Relaxed structures: Pm-3m ScPd3(100) on Fm-3m KBr(100)

5 cells of ScPd3(100) on 4 of KBr(100), with [02-1] along [011]; the film is strained by +4.4% and +4.4% in the plane and −4.8% along its normal. The learned potential PET-MAD placed the film on the substrate, for up to three pairs of terminations. DFT then relaxed up to 6 Å on each side of the interface, with the rest of the substrate held and the rest of the film rigid, and the same atoms of each slab alone.

The interface (24 Br, 24 K, 45 Pd and 15 Sc atoms), relaxed in r2SCAN+rVV10:
108
Lattice="9.2563 0 0 0 9.2563 0 0 0 43.2" pbc="T T F"
K 2.315 2.314 7.448
K 6.943 2.314 7.448
Br 0 4.626 7.431
Br 4.628 4.626 7.431
K 2.315 6.942 7.448
K 6.943 6.942 7.448
Br 0 9.254 7.431
Br 4.628 9.254 7.431
K 0.012 0.008 10.701
K 4.64 0.008 10.701
Br 2.309 2.313 10.712
Br 6.938 2.313 10.712
K 0.012 4.636 10.701
K 4.64 4.636 10.701
Br 2.309 6.941 10.712
Br 6.938 6.941 10.712
Br 0 0 13.982
Br 4.628 0 13.982
K 2.314 2.314 13.982
K 6.942 2.314 13.982
Br 0 4.628 13.982
Br 4.628 4.628 13.982
K 2.314 6.942 13.982
K 6.942 6.942 13.982
K 0 0 17.255
K 4.628 0 17.255
Br 2.314 2.314 17.255
Br 6.942 2.314 17.255
K 0 4.628 17.255
K 4.628 4.628 17.255
Br 2.314 6.942 17.255
Br 6.942 6.942 17.255
Br 0.005 0.007 20.485
Br 4.629 0.017 20.526
Br 0.006 4.642 20.518
Br 4.629 4.631 20.484
K 2.313 2.322 20.566
K 6.949 2.322 20.554
K 2.325 6.953 20.554
K 6.939 6.955 20.552
K 4.633 4.63 23.708
K 9.254 9.249 23.71
K 4.647 0.042 23.814
K 0.006 4.681 23.79
Br 2.306 2.31 23.92
Br 6.949 2.342 23.864
Br 2.363 6.969 23.867
Br 6.931 6.985 23.85
Pd 6.61 1.054 26.429
Pd 3.792 2.066 26.436
Pd 1.9 5.724 26.448
Pd 0.992 2.938 26.463
Pd 7.46 3.852 26.485
Pd 8.378 6.63 26.47
Pd 5.593 7.489 26.452
Pd 2.78 8.507 26.461
Pd 0.066 0.157 26.671
Pd 4.691 4.785 26.669
Sc 4.698 0.155 28.198
Pd 1.978 1.095 28.328
Sc 8.376 2.065 28.257
Pd 5.614 2.861 28.325
Sc 2.777 3.851 28.252
Pd 0.071 4.78 28.289
Sc 6.604 5.721 28.262
Pd 3.751 6.693 28.33
Sc 0.992 7.492 28.256
Pd 7.402 8.485 28.325
Pd 0.063 0.155 30.131
Pd 4.689 4.782 30.132
Pd 6.543 1.074 30.189
Pd 3.771 2.01 30.188
Pd 0.977 2.926 30.174
Pd 7.46 3.866 30.17
Pd 1.918 5.7 30.177
Pd 8.399 6.64 30.172
Pd 5.606 7.559 30.185
Pd 2.835 8.496 30.183
Sc 4.687 0.154 32.001
Pd 1.913 1.082 32.029
Sc 8.39 2.005 32.001
Pd 5.616 2.933 32.029
Sc 2.836 3.856 32.001
Pd 0.062 4.785 32.029
Sc 6.538 5.708 32.001
Pd 3.764 6.636 32.029
Sc 0.985 7.559 32.001
Pd 7.467 8.487 32.029
Pd 0.061 0.155 33.941
Pd 6.54 1.081 33.941
Pd 3.764 2.006 33.941
Pd 0.986 2.932 33.941
Pd 7.467 3.858 33.941
Pd 4.689 4.783 33.941
Pd 1.913 5.709 33.941
Pd 8.391 6.635 33.941
Pd 5.615 7.56 33.941
Pd 2.837 8.486 33.941
Sc 4.689 0.153 35.721
Sc 8.391 2.004 35.721
Sc 2.837 3.855 35.721
Sc 6.54 5.707 35.721
Sc 0.986 7.558 35.721
Pd 1.911 1.08 35.757
Pd 5.613 2.931 35.757
Pd 0.059 4.782 35.757
Pd 3.762 6.634 35.757
Pd 7.464 8.485 35.757

The strained slab of Pm-3m ScPd3(100) alone (45 Pd and 15 Sc atoms), relaxed in r2SCAN+rVV10:
60
Lattice="9.2563 0 0 0 9.2563 0 0 0 22.4" pbc="T T F"
Pd 0.063 0.156 6.574
Pd 6.54 1.08 6.574
Pd 3.765 2.008 6.574
Pd 0.986 2.932 6.574
Pd 7.468 3.859 6.574
Pd 4.689 4.783 6.574
Pd 1.914 5.71 6.574
Pd 8.391 6.634 6.574
Pd 5.617 7.561 6.574
Pd 2.837 8.486 6.574
Sc 4.689 0.155 8.295
Sc 8.391 2.006 8.295
Sc 2.837 3.858 8.295
Sc 6.54 5.709 8.295
Sc 0.986 7.56 8.295
Pd 1.914 1.082 8.386
Pd 5.616 2.933 8.386
Pd 0.062 4.785 8.386
Pd 3.765 6.636 8.386
Pd 7.467 8.487 8.386
Pd 0.063 0.159 10.242
Pd 6.541 1.082 10.242
Pd 3.765 2.01 10.242
Pd 0.987 2.933 10.242
Pd 7.468 3.861 10.242
Pd 4.689 4.784 10.242
Pd 1.914 5.713 10.242
Pd 8.392 6.636 10.242
Pd 5.617 7.564 10.242
Pd 2.838 8.487 10.242
Sc 4.688 0.154 12.07
Pd 1.915 1.083 12.098
Sc 8.391 2.006 12.07
Pd 5.617 2.934 12.098
Sc 2.837 3.857 12.07
Pd 0.063 4.785 12.098
Sc 6.54 5.708 12.07
Pd 3.766 6.636 12.098
Sc 0.986 7.559 12.07
Pd 7.468 8.488 12.098
Pd 0.063 0.156 14.01
Pd 6.541 1.081 14.01
Pd 3.765 2.007 14.01
Pd 0.988 2.933 14.01
Pd 7.468 3.858 14.01
Pd 4.69 4.784 14.01
Pd 1.914 5.71 14.01
Pd 8.393 6.635 14.01
Pd 5.617 7.561 14.01
Pd 2.839 8.486 14.01
Sc 4.69 0.153 15.79
Pd 1.912 1.08 15.826
Sc 8.393 2.005 15.79
Pd 5.614 2.932 15.826
Sc 2.839 3.856 15.79
Pd 0.061 4.783 15.826
Sc 6.541 5.707 15.79
Pd 3.763 6.634 15.826
Sc 0.988 7.559 15.79
Pd 7.466 8.486 15.826

The interface (24 Br, 24 K, 45 Pd and 15 Sc atoms), relaxed in r2SCAN+rVV10:
108
Lattice="9.2563 0 0 0 9.2563 0 0 0 43.2" pbc="T T F"
Br 0 4.626 7.345
Br 4.628 4.626 7.345
Br 0 9.254 7.345
Br 4.628 9.254 7.345
K 2.315 2.314 7.361
K 6.943 2.314 7.361
K 2.315 6.942 7.361
K 6.943 6.942 7.361
K 0.012 0.008 10.615
K 4.64 0.008 10.615
Br 2.309 2.313 10.626
Br 6.938 2.313 10.626
K 0.012 4.636 10.615
K 4.64 4.636 10.615
Br 2.309 6.941 10.626
Br 6.938 6.941 10.626
Br 0 0 13.896
Br 4.628 0 13.896
K 2.314 2.314 13.896
K 6.942 2.314 13.896
Br 0 4.628 13.896
Br 4.628 4.628 13.896
K 2.314 6.942 13.896
K 6.942 6.942 13.896
K 0 0 17.169
K 4.628 0 17.169
Br 2.314 2.314 17.169
Br 6.942 2.314 17.169
K 0 4.628 17.169
K 4.628 4.628 17.169
Br 2.314 6.942 17.169
Br 6.942 6.942 17.169
Br 4.63 0.008 20.404
Br 0.003 4.632 20.403
Br 4.655 4.615 20.41
K 2.345 6.915 20.425
K 6.934 6.944 20.426
Br 0.025 9.246 20.401
K 2.333 2.33 20.451
K 6.958 2.312 20.451
K 4.608 0.008 23.604
K 0.029 4.667 23.598
K 0.039 9.213 23.555
K 4.711 4.618 23.663
Br 2.343 6.813 23.733
Br 6.858 7.028 23.736
Br 2.413 2.317 23.805
Br 7.053 2.369 23.806
Pd 6.688 0.973 26.576
Pd 1.08 2.909 26.584
Pd 8.604 6.586 26.636
Pd 3.007 8.5 26.646
Sc 3.837 2.019 26.703
Sc 7.541 3.735 26.707
Sc 2.117 5.755 26.651
Sc 5.857 7.44 26.653
Pd 4.837 4.728 26.777
Sc 0.228 0.107 26.925
Pd 4.861 0.111 28.421
Pd 0.217 4.729 28.42
Pd 2.086 1.073 28.489
Pd 8.527 1.983 28.475
Pd 5.764 2.83 28.466
Pd 2.935 3.826 28.459
Pd 6.737 5.661 28.463
Pd 3.929 6.633 28.457
Pd 1.168 7.489 28.487
Pd 7.592 8.43 28.473
Pd 4.844 4.738 30.349
Sc 0.212 0.108 30.441
Pd 6.692 1.03 30.38
Sc 3.928 1.96 30.423
Pd 1.135 2.896 30.381
Sc 7.626 3.824 30.422
Sc 2.065 5.657 30.422
Pd 8.553 6.584 30.373
Sc 5.761 7.521 30.421
Pd 3.004 8.449 30.374
Pd 4.845 0.113 32.231
Pd 2.067 1.036 32.231
Pd 8.547 1.964 32.231
Pd 5.77 2.887 32.231
Pd 2.994 3.816 32.231
Pd 0.216 4.738 32.231
Pd 6.696 5.667 32.231
Pd 3.919 6.589 32.231
Pd 1.142 7.518 32.231
Pd 7.621 8.441 32.231
Pd 6.697 1.036 34.084
Pd 1.143 2.888 34.084
Pd 4.846 4.739 34.084
Pd 8.548 6.59 34.084
Pd 2.995 8.441 34.084
Sc 0.22 0.111 34.173
Sc 3.922 1.963 34.173
Sc 7.625 3.814 34.173
Sc 2.071 5.665 34.173
Sc 5.773 7.516 34.173
Pd 4.847 0.111 35.894
Pd 2.069 1.035 35.895
Pd 8.55 1.962 35.894
Pd 5.771 2.886 35.895
Pd 2.996 3.813 35.894
Pd 0.217 4.738 35.895
Pd 6.698 5.665 35.894
Pd 3.92 6.589 35.895
Pd 1.145 7.516 35.894
Pd 7.623 8.44 35.895

The strained slab of Pm-3m ScPd3(100) alone (45 Pd and 15 Sc atoms), relaxed in r2SCAN+rVV10:
60
Lattice="9.2563 0 0 0 9.2563 0 0 0 22.4" pbc="T T F"
Pd 6.705 1.04 6.589
Pd 1.151 2.891 6.589
Pd 4.854 4.743 6.589
Pd 8.556 6.594 6.589
Pd 3.003 8.445 6.589
Sc 0.226 0.114 6.655
Sc 3.929 1.965 6.655
Sc 7.631 3.816 6.655
Sc 2.077 5.667 6.655
Sc 5.78 7.519 6.655
Pd 4.854 0.114 8.39
Pd 2.077 1.04 8.39
Pd 8.557 1.966 8.39
Pd 5.78 2.891 8.39
Pd 3.003 3.817 8.39
Pd 0.226 4.743 8.39
Pd 6.705 5.668 8.39
Pd 3.928 6.594 8.39
Pd 1.152 7.519 8.39
Pd 7.631 8.445 8.39
Sc 0.226 0.114 10.35
Pd 6.706 1.04 10.3
Sc 3.928 1.966 10.35
Pd 1.152 2.891 10.3
Sc 7.631 3.817 10.35
Pd 4.855 4.743 10.3
Sc 2.077 5.668 10.35
Pd 8.557 6.594 10.3
Sc 5.78 7.519 10.35
Pd 3.003 8.445 10.3
Pd 4.854 0.117 12.161
Pd 2.076 1.039 12.161
Pd 8.557 1.968 12.161
Pd 5.779 2.89 12.161
Pd 3.003 3.819 12.161
Pd 0.225 4.742 12.161
Pd 6.705 5.67 12.161
Pd 3.928 6.593 12.161
Pd 1.151 7.522 12.161
Pd 7.63 8.444 12.161
Pd 6.706 1.04 14.014
Pd 1.153 2.891 14.014
Pd 4.855 4.742 14.014
Pd 8.558 6.594 14.014
Pd 3.004 8.445 14.014
Sc 0.229 0.115 14.103
Sc 3.931 1.966 14.103
Sc 7.634 3.817 14.103
Sc 2.08 5.669 14.103
Sc 5.783 7.52 14.103
Pd 4.856 0.114 15.825
Pd 2.078 1.039 15.825
Pd 8.559 1.966 15.825
Pd 5.78 2.89 15.825
Pd 3.005 3.817 15.825
Pd 0.227 4.741 15.825
Pd 6.708 5.668 15.825
Pd 3.929 6.593 15.825
Pd 1.154 7.519 15.825
Pd 7.632 8.444 15.825
